Relaxed surfaces of Zr5N6 (P63/mcm)

Miller indices refer to the conventional cell with roughly a = 5.5 Å, c = 10.8 Å. A slab's termination, or an adsorbate's site, needn't be the most stable one. Unless it was free, the lattice is the bulk crystal's, which may come from another functional.

A (10-12) slab (36 N and 30 Zr atoms), relaxed in r2SCAN:
66
Lattice="5.5337 0 0 0 14.3915 0 0 0 24.9446" pbc="T T F"
N 1.076 5.769 7.656
N 1.69 12.965 7.656
Zr 1.833 3.971 7.919
Zr 0.933 11.167 7.919
N 0.793 1.87 8.049
N 1.974 9.066 8.049
N 3.717 4.691 8.405
Zr 2.578 7.064 8.357
N 4.583 11.887 8.405
Zr 0.189 14.26 8.357
Zr 4.6 2.817 9.004
Zr 3.7 10.013 9.004
N 3.849 0.649 9.227
N 4.451 7.844 9.227
Zr 5.396 5.883 9.417
Zr 2.904 13.079 9.417
N 0.796 3.849 9.826
N 1.971 11.045 9.826
Zr 1.965 1.807 10.053
Zr 0.802 9.003 10.053
N 1.713 6.986 10.24
N 1.054 14.182 10.24
N 3.805 2.649 11.067
N 4.495 9.845 11.067
Zr 4.696 0.627 11.356
Zr 3.605 7.823 11.356
N 4.707 5.815 11.563
N 3.594 13.011 11.563
Zr 0.005 3.781 11.892
Zr 2.761 10.977 11.892
N 1.012 1.751 12.071
N 1.755 8.947 12.071
Zr 0.954 6.819 12.472
Zr 1.813 14.014 12.472
N 1.755 4.69 12.874
N 1.012 11.886 12.874
Zr 2.761 2.661 13.052
Zr 0.005 9.857 13.052
N 3.594 0.627 13.382
N 4.707 7.822 13.382
Zr 3.605 5.815 13.589
Zr 4.696 13.011 13.589
N 4.495 3.793 13.878
N 3.805 10.989 13.878
N 1.713 6.651 14.705
N 1.054 13.847 14.705
Zr 0.802 4.635 14.892
Zr 1.965 11.83 14.892
N 1.971 2.593 15.119
N 0.796 9.789 15.119
Zr 2.904 0.559 15.528
Zr 5.396 7.755 15.528
N 4.451 5.793 15.718
N 3.849 12.989 15.718
Zr 3.7 3.625 15.941
Zr 4.6 10.82 15.941
N 4.583 1.75 16.54
N 3.717 8.946 16.54
Zr 2.578 6.573 16.588
Zr 0.189 13.769 16.588
N 1.974 4.571 16.896
N 0.793 11.767 16.896
Zr 0.933 2.47 17.025
Zr 1.833 9.666 17.025
N 1.69 0.673 17.289
N 1.076 7.869 17.289

A (11-22) slab (60 N and 50 Zr atoms), relaxed in r2SCAN:
110
Lattice="9.5846 0 0 0 12.0778 0 0 0 27.4432" pbc="T T F"
N 0 2.516 7.758
N 1.697 5.464 8.062
N 7.888 5.464 8.062
Zr 3.276 0.532 8.518
Zr 6.308 0.532 8.518
Zr 0 0.637 8.481
N 4.792 11.012 8.569
N 1.769 11.165 8.55
N 7.816 11.165 8.55
N 4.792 7.815 8.681
Zr 1.511 3.577 8.826
Zr 8.074 3.577 8.826
Zr 0 6.413 8.909
Zr 3.142 9.555 8.929
Zr 6.443 9.555 8.929
Zr 3.166 6.432 9.183
Zr 6.419 6.432 9.183
N 1.784 7.947 9.209
N 7.801 7.947 9.209
N 1.769 1.467 9.73
N 7.816 1.467 9.73
N 4.792 1.419 9.87
N 0 4.33 10.061
N 3.059 4.225 10.319
N 6.526 4.225 10.319
Zr 1.531 11.529 10.832
Zr 8.054 11.529 10.832
Zr 4.792 11.454 10.938
N 3.083 9.888 10.998
N 6.501 9.888 10.998
Zr 3.196 2.222 11.242
Zr 6.389 2.222 11.242
N 0 6.677 11.239
Zr 1.567 8.268 11.309
Zr 8.018 8.268 11.309
N 0 9.819 11.26
Zr 4.792 5.076 11.52
N 3.044 6.604 11.53
N 6.541 6.604 11.53
Zr 1.531 5.036 11.693
Zr 8.054 5.036 11.693
N 3.064 0.206 12.237
N 6.52 0.206 12.237
N 0 0.122 12.434
N 4.792 3.103 12.529
N 1.731 2.978 12.749
N 7.854 2.978 12.749
Zr 3.283 10.275 13.287
Zr 6.301 10.275 13.287
Zr 0 10.224 13.44
N 1.746 8.673 13.497
N 7.839 8.673 13.497
Zr 1.603 0.968 13.722
Zr 7.981 0.968 13.722
N 4.792 5.451 13.734
Zr 3.215 7.007 13.722
Zr 6.37 7.007 13.722
N 4.792 8.563 13.709
N 1.746 5.342 13.946
N 7.839 5.342 13.946
Zr 0 3.79 14.003
Zr 3.283 3.739 14.156
Zr 6.301 3.739 14.156
N 1.731 11.036 14.694
N 7.854 11.036 14.694
N 4.792 10.911 14.914
N 0 1.814 15.009
N 3.064 1.731 15.206
N 6.52 1.731 15.206
Zr 1.531 8.978 15.75
Zr 8.054 8.978 15.75
N 3.044 7.41 15.914
N 6.541 7.41 15.914
Zr 4.792 8.938 15.924
Zr 1.567 5.746 16.134
Zr 8.018 5.746 16.134
N 0 4.195 16.183
N 0 7.337 16.204
Zr 3.196 11.792 16.201
Zr 6.389 11.792 16.201
N 3.083 4.127 16.445
N 6.501 4.127 16.445
Zr 4.792 2.56 16.505
Zr 1.531 2.485 16.611
Zr 8.054 2.485 16.611
N 3.059 9.789 17.124
N 6.526 9.789 17.124
N 0 9.684 17.382
N 4.792 0.517 17.573
N 1.769 0.469 17.713
N 7.816 0.469 17.713
N 1.784 6.068 18.234
N 7.801 6.068 18.234
Zr 3.166 7.582 18.26
Zr 6.419 7.582 18.26
Zr 3.142 4.459 18.515
Zr 6.443 4.459 18.515
Zr 0 7.601 18.534
Zr 1.511 10.437 18.617
Zr 8.074 10.437 18.617
N 4.792 6.199 18.762
Zr 3.276 1.405 18.925
Zr 6.308 1.405 18.925
N 1.769 2.849 18.893
N 7.816 2.849 18.893
N 4.792 3.002 18.874
Zr 0 1.299 18.963
N 1.697 8.55 19.381
N 7.888 8.55 19.381
N 0 11.498 19.685

A (11-20) slab (48 N and 40 Zr atoms), relaxed in r2SCAN:
88
Lattice="9.5846 0 0 0 10.7355 0 0 0 27.084" pbc="T T F"
Zr 3.201 2.684 7.736
Zr 6.384 2.684 7.736
Zr 0 2.684 7.838
N 1.74 1.363 8.421
N 7.845 1.363 8.421
N 1.74 4.004 8.421
N 7.845 4.004 8.421
N 4.792 1.294 8.525
N 4.792 4.074 8.525
Zr 3.166 0.059 9.507
Zr 6.419 0.059 9.507
Zr 3.166 5.309 9.507
Zr 6.419 5.309 9.507
N 4.792 6.652 10.11
N 4.792 9.451 10.11
Zr 1.5 2.684 10.318
Zr 8.085 2.684 10.318
Zr 4.792 2.684 10.402
N 1.774 6.664 10.444
N 7.811 6.664 10.444
N 1.774 9.44 10.444
N 7.811 9.44 10.444
Zr 0 8.052 10.907
Zr 3.277 8.052 11.085
Zr 6.307 8.052 11.085
N 3.081 1.326 11.185
N 6.504 1.326 11.185
N 3.081 4.042 11.185
N 6.504 4.042 11.185
N 0 1.367 11.482
N 0 4 11.482
Zr 1.579 5.388 12.184
Zr 8.006 5.388 12.184
Zr 1.579 10.715 12.184
Zr 8.006 10.715 12.184
N 0 6.776 12.823
N 0 9.328 12.823
Zr 3.277 2.684 13.085
Zr 6.308 2.684 13.085
N 3.038 6.733 13.159
N 6.547 6.733 13.159
N 3.038 9.37 13.159
N 6.547 9.37 13.159
Zr 0 2.684 13.265
Zr 4.792 8.052 13.819
N 1.754 1.365 13.925
N 7.83 1.365 13.925
N 1.754 4.003 13.925
N 7.83 4.003 13.925
Zr 1.515 8.052 13.999
Zr 8.069 8.052 13.999
N 4.792 1.408 14.261
N 4.792 3.96 14.261
Zr 3.213 0.021 14.9
Zr 6.371 0.021 14.9
Zr 3.213 5.347 14.9
Zr 6.371 5.347 14.9
N 4.792 6.735 15.602
N 4.792 9.368 15.602
N 1.712 6.694 15.899
N 7.873 6.694 15.899
N 1.712 9.409 15.899
N 7.873 9.409 15.899
Zr 1.515 2.684 15.999
Zr 8.07 2.684 15.999
Zr 4.792 2.684 16.177
N 3.019 1.296 16.64
N 6.566 1.296 16.64
N 3.019 4.072 16.64
N 6.566 4.072 16.64
Zr 0 8.052 16.682
Zr 3.292 8.052 16.766
Zr 6.292 8.052 16.766
N 0 1.285 16.974
N 0 4.083 16.974
Zr 1.627 5.427 17.577
Zr 7.958 5.427 17.577
Zr 1.627 10.677 17.577
Zr 7.958 10.677 17.577
N 0 6.662 18.559
N 0 9.441 18.559
N 3.052 6.731 18.663
N 6.532 6.731 18.663
N 3.052 9.372 18.663
N 6.532 9.372 18.663
Zr 4.792 8.052 19.246
Zr 1.591 8.052 19.348
Zr 7.993 8.052 19.348

A (10-10) slab (36 N and 30 Zr atoms), relaxed in r2SCAN:
66
Lattice="5.5337 0 0 0 10.7355 0 0 0 29.3769" pbc="T T F"
Zr 2.063 8.052 7.558
N 3.52 6.684 7.688
N 3.52 9.419 7.688
Zr 4.686 8.052 8.924
Zr 0.515 2.684 9.086
Zr 2.893 5.478 9.203
N 1.015 6.705 9.183
N 1.015 9.398 9.183
Zr 2.893 10.625 9.203
N 4.51 1.29 9.363
N 4.51 4.078 9.363
N 1.699 1.388 10.421
N 1.699 3.98 10.421
N 3.795 6.729 10.588
N 3.795 9.375 10.588
Zr 3.577 2.684 10.708
Zr 0.076 5.404 10.717
Zr 0.076 10.699 10.717
Zr 1.909 8.052 10.762
N 4.767 1.349 12.315
Zr 0.97 2.684 12.275
N 4.767 4.019 12.315
N 0.796 6.722 12.302
Zr 4.526 8.052 12.308
N 0.796 9.381 12.302
Zr 3.629 2.684 13.786
Zr 1.902 8.052 13.814
Zr 5.532 0.005 13.899
Zr 5.532 5.362 13.899
N 1.758 1.354 14.006
N 1.758 4.014 14.006
N 3.778 6.726 14.028
N 3.778 9.377 14.028
N 4.523 1.358 15.349
N 4.523 4.009 15.349
N 1.008 6.722 15.371
N 1.008 9.381 15.371
Zr 2.768 5.373 15.478
Zr 2.768 10.73 15.478
Zr 0.865 2.684 15.563
Zr 4.671 8.052 15.591
N 1.971 1.355 17.074
Zr 3.774 2.684 17.069
N 1.971 4.013 17.074
N 3.534 6.717 17.062
Zr 1.797 8.052 17.102
N 3.534 9.386 17.062
Zr 0.858 2.684 18.615
Zr 2.691 0.036 18.66
Zr 2.691 5.331 18.66
Zr 4.723 8.052 18.669
N 4.505 1.361 18.789
N 4.505 4.007 18.789
N 1.067 6.756 18.956
N 1.067 9.348 18.956
N 3.79 6.658 20.014
N 3.79 9.445 20.014
Zr 5.407 0.111 20.174
N 1.752 1.337 20.194
N 1.752 4.031 20.194
Zr 5.407 5.257 20.174
Zr 2.252 8.052 20.291
Zr 3.614 2.684 20.453
N 4.78 1.316 21.688
N 4.78 4.051 21.688
Zr 0.704 2.684 21.819

A (11-21) slab (48 N and 40 Zr atoms, net moment 0.7 μB), relaxed in r2SCAN with the first 37 atoms held:
88
Lattice="9.5846 0 0 4.7923 11.0863 0 0 0 26.6213" pbc="T T F"
N 7.854 6.259 11.307
N 11.315 6.259 11.307
Zr 6.39 10.396 11.341
Zr 12.779 10.396 11.341
N 3.062 3.447 11.376
N 6.523 3.447 11.376
N 9.585 3.389 11.599
N 4.792 8.894 11.748
N 7.854 8.836 11.971
N 11.315 8.836 11.971
Zr 9.585 7.36 12.366
Zr 3.277 7.325 12.503
Zr 6.308 7.325 12.503
Zr 7.987 4.507 12.681
Zr 11.182 4.507 12.681
Zr 3.277 1.69 12.859
Zr 6.308 1.69 12.859
Zr 9.585 1.655 12.996
N 1.731 0.178 13.391
N 7.854 0.178 13.391
N 4.792 0.121 13.614
N 9.585 5.626 13.763
N 3.062 5.568 13.986
N 6.523 5.568 13.986
Zr 7.987 9.705 14.021
Zr 11.182 9.705 14.021
N 1.731 2.756 14.055
N 7.854 2.756 14.055
N 4.792 2.699 14.278
N 9.585 8.203 14.427
N 6.523 8.146 14.651
N 12.646 8.146 14.651
Zr 4.792 6.67 15.046
Zr 8.069 6.634 15.183
Zr 11.1 6.634 15.183
Zr 3.195 3.817 15.36
Zr 6.39 3.817 15.36
Zr 3.198 3.031 7.678
Zr 6.386 3.031 7.678
Zr 9.585 2.859 7.765
N 1.775 1.495 7.988
N 7.81 1.495 7.988
N 4.792 1.451 8.184
Zr 3.155 0.055 8.734
Zr 6.429 0.055 8.734
N 7.87 4.03 8.659
N 11.3 4.03 8.659
N 4.792 4.105 8.809
N 3.095 7.027 8.824
N 6.49 7.027 8.824
N 9.585 9.397 8.892
N 6.612 9.655 9.401
N 12.557 9.655 9.401
Zr 4.792 8.034 9.505
Zr 7.976 8.157 9.729
Zr 11.193 8.157 9.729
Zr 3.124 5.31 9.919
Zr 6.461 5.31 9.919
Zr 1.512 2.398 10.204
Zr 8.072 2.398 10.204
Zr 4.792 2.422 10.303
N 3.1 0.86 10.676
N 6.484 0.86 10.676
N 9.585 0.819 10.979
N 4.792 6.352 11.032
Zr 1.53 0.94 15.627
Zr 8.055 0.94 15.627
Zr 4.792 0.91 15.835
N 7.825 10.546 15.993
N 11.344 10.546 15.993
N 4.792 10.48 16.288
N 4.792 4.906 16.522
Zr 6.417 9.01 16.565
Zr 12.752 9.01 16.565
N 2.994 2.136 16.722
N 6.591 2.136 16.722
N 7.872 4.861 16.686
N 11.297 4.861 16.686
N 9.585 2.155 16.932
N 4.792 7.613 17.283
N 7.838 7.434 17.358
N 11.332 7.434 17.358
Zr 3.293 6.105 17.667
Zr 6.291 6.105 17.667
Zr 9.585 6.065 17.779
Zr 1.497 3.194 17.855
Zr 8.088 3.194 17.855
N 9.585 4.291 18.899

A (10-11) slab (36 N and 30 Zr atoms), relaxed in r2SCAN:
66
Lattice="5.5337 0 0 2.7668 11.7566 0 0 0 28.2407" pbc="T T F"
N 4.713 0.261 7.563
Zr 0.569 1.742 7.879
N 3.5 5.949 8.286
Zr 2.993 10.498 8.433
N 1.726 0 8.721
N 4.521 2.866 8.704
Zr 1.975 7.153 8.67
Zr 3.613 0.96 9.243
Zr 2.915 4.194 9.174
N 3.402 8.517 9.254
N 6.525 5.381 9.646
N 1.711 2.395 9.666
Zr 4.637 6.754 9.973
N 7.561 10.99 10.247
Zr 5.612 3.561 10.5
N 6.486 7.838 10.748
Zr 1.008 0.517 10.862
N 3.794 4.845 10.925
Zr 2.739 9.122 11.242
N 4.784 1.663 11.414
Zr 1.881 6.036 11.632
N 4.513 10.321 11.87
N 3.766 7.286 11.965
Zr 6.411 11.659 12.204
N 6.315 4.175 12.488
Zr 5.515 8.501 12.66
N 1.781 1.009 12.955
Zr 4.524 5.39 13.031
N 7.272 9.794 13.088
Zr 5.53 2.291 13.408
N 6.317 6.615 13.564
Zr 3.634 10.918 13.83
N 3.774 3.485 14.062
N 4.527 0.458 14.179
Zr 1.899 4.781 14.411
N 4.751 9.084 14.677
Zr 2.77 1.651 14.833
N 3.795 5.905 15.153
Zr 6.543 10.309 15.21
N 0.986 2.933 15.285
Zr 5.552 7.198 15.58
N 4.752 11.524 15.753
Zr 4.656 4.04 16.037
N 7.301 8.413 16.276
N 6.555 5.378 16.371
Zr 3.652 9.663 16.608
N 3.517 2.28 16.826
Zr 2.795 6.577 16.999
N 7.273 10.855 17.315
Zr 1.759 3.426 17.379
N 4.581 7.861 17.493
Zr 2.688 0.382 17.741
N 3.506 4.709 17.994
Zr 6.43 8.945 18.268
N 1.056 1.547 18.575
N 4.543 10.318 18.594
Zr 4.688 2.983 18.997
N 2.131 7.183 18.987
Zr 8.152 11.506 19.066
N 3.78 1.077 19.537
N 1.041 3.943 19.52
Zr 3.559 8.546 19.571
Zr 2.541 5.201 19.807
N 7.567 9.75 19.955
Zr 2.198 2.2 20.362
N 3.588 3.682 20.678

A (10-10) slab (36 N and 30 Zr atoms), relaxed in r2SCAN with the first 22 atoms held:
66
Lattice="5.5337 0 0 0 10.7355 0 0 0 27.8612" pbc="T T F"
Zr 3.642 2.684 12.292
Zr 1.892 8.052 12.292
Zr 0 0 12.374
Zr 0 5.368 12.374
N 1.768 1.353 12.507
N 1.768 4.015 12.507
N 3.766 6.721 12.507
N 3.766 9.383 12.507
N 4.534 1.353 13.838
N 4.534 4.015 13.838
N 0.999 6.721 13.838
N 0.999 9.383 13.838
Zr 2.767 0 13.971
Zr 2.767 5.368 13.971
Zr 0.875 2.684 14.053
Zr 4.659 8.052 14.053
N 1.998 1.353 15.569
Zr 3.783 2.684 15.569
N 1.998 4.015 15.569
N 3.535 6.721 15.569
Zr 1.75 8.052 15.569
N 3.535 9.383 15.569
Zr 0.452 2.684 7.532
Zr 5.082 8.052 7.532
N 4.515 1.246 7.743
N 4.515 4.122 7.743
N 1.018 6.613 7.743
N 1.018 9.49 7.743
Zr 2.767 0 7.768
Zr 2.767 5.368 7.768
N 1.761 1.347 8.958
N 1.761 4.021 8.958
N 3.772 6.715 8.958
N 3.772 9.388 8.958
Zr 0 0 9.235
Zr 3.647 2.684 9.223
Zr 0 5.368 9.235
Zr 1.887 8.052 9.223
Zr 0.987 2.684 10.732
Zr 4.547 8.052 10.732
N 4.739 1.347 10.8
N 4.739 4.02 10.8
N 0.794 6.715 10.8
N 0.794 9.388 10.8
Zr 0.854 2.684 17.11
Zr 4.68 8.052 17.11
Zr 2.767 0 17.166
Zr 2.767 5.368 17.166
N 4.493 1.379 17.28
N 4.493 3.989 17.28
N 1.04 6.747 17.28
N 1.04 9.357 17.28
N 1.753 1.364 18.629
N 1.753 4.004 18.629
N 3.781 6.732 18.629
N 3.781 9.371 18.629
Zr 0 0 18.79
Zr 0 5.368 18.79
Zr 3.615 2.684 18.902
Zr 1.918 8.052 18.902
N 4.795 1.371 20.173
N 4.795 3.997 20.173
N 0.739 6.739 20.173
N 0.739 9.365 20.173
Zr 0.678 2.684 20.384
Zr 4.855 8.052 20.384

A (20-21) slab (60 N and 50 Zr atoms, net moment 0.5 μB), relaxed in r2SCAN with the first 44 atoms held:
110
Lattice="5.5337 0 0 2.7668 21.9993 0 0 0 27.9224" pbc="T T F"
N 1.768 11.131 11.657
N 6.533 19.258 12.108
N 0.768 5.515 12.177
Zr 3.642 12.383 12.157
N 1.768 13.729 12.237
Zr 2.767 20.607 12.272
Zr 4.517 6.814 12.467
Zr 5.534 15.021 12.662
N 4.534 21.899 12.697
Zr 3.642 1.245 12.777
N 6.302 8.113 12.757
N 3.766 16.37 12.827
N 1.768 2.497 13.277
N 4.765 10.754 13.347
Zr 7.425 17.622 13.326
Zr 5.534 3.847 13.442
N 3.766 18.968 13.407
Zr 6.55 12.053 13.636
Zr 5.534 20.259 13.831
N 3.766 5.138 13.866
Zr 1.892 6.484 13.946
N 4.765 13.352 13.926
N 7.301 21.609 13.996
N 3.766 7.736 14.446
Zr 0.875 0.862 14.496
N 6.302 15.993 14.516
N 4.534 2.208 14.576
Zr 5.534 9.086 14.611
Zr 4.517 17.292 14.806
Zr 2.767 3.499 15.001
N 1.768 10.377 15.036
Zr 3.642 11.723 15.116
N 6.302 18.591 15.096
N 0.999 4.848 15.165
N 1.768 12.975 15.615
Zr 4.659 6.101 15.665
N 0.999 7.446 15.745
N 4.765 21.232 15.685
Zr 5.534 14.325 15.78
Zr 3.783 0.532 15.975
Zr 2.767 8.738 16.17
N 3.766 15.616 16.205
N 1.998 1.831 16.265
Zr 7.425 16.962 16.285
N 3.492 6.372 7.626
Zr 2.07 7.693 7.752
N 4.722 0.738 8.119
Zr 0.588 2.233 8.134
N 3.487 8.972 8.251
N 4.55 3.493 8.73
N 2.047 11.747 8.824
Zr 2.934 4.886 8.919
Zr 3.473 13.076 8.931
N 1.065 6.159 9.157
Zr 4.693 7.565 9.213
N 1.742 0.692 9.307
Zr 3.003 21.405 9.261
N 2.046 14.305 9.422
Zr 3.63 1.739 9.645
N 1.733 3.221 9.768
N 6.512 8.752 9.771
Zr 2.756 10.126 9.871
N 3.504 17.03 10.054
Zr 7.502 18.248 10.172
Zr 5.635 4.526 10.344
N 4.523 11.415 10.341
Zr 6.402 12.769 10.375
N 3.812 5.853 10.503
N 3.406 19.669 10.477
N 4.54 13.996 10.926
N 4.81 0.252 10.957
Zr 1.907 7.18 10.975
N 3.811 8.422 11.067
Zr 2.779 15.339 11.072
Zr 1.02 1.62 11.309
Zr 5.535 9.783 11.488
N 6.492 16.661 11.514
N 4.797 2.846 11.62
Zr 4.636 17.975 11.554
N 4.559 10.101 16.362
N 3.541 4.509 16.831
Zr 6.424 11.311 16.906
N 3.759 18.226 16.872
Zr 5.53 19.593 16.905
N 4.564 12.711 16.967
Zr 1.752 5.733 17.117
Zr 2.678 13.945 17.203
N 6.55 15.275 17.398
Zr 0.894 0.223 17.5
N 3.501 7.107 17.499
N 7.292 20.853 17.459
Zr 5.036 16.613 17.888
N 2.11 9.702 17.977
N 4.536 1.469 18.06
Zr 2.789 2.843 18.065
N 6.556 18.044 18.064
Zr 3.566 11.137 18.263
Zr 2.749 19.282 18.323
N 2.047 12.396 18.405
N 1.007 4.081 18.6
N 4.514 20.486 18.636
Zr 4.68 5.604 18.789
N 1.04 6.602 19.138
Zr 5.986 21.85 19.143
Zr 2.521 7.931 19.174
N 1.759 1.322 19.263
Zr 5.54 2.548 19.489
N 3.809 3.832 19.77
Zr 2.22 5.101 20.338
N 3.563 6.606 20.339
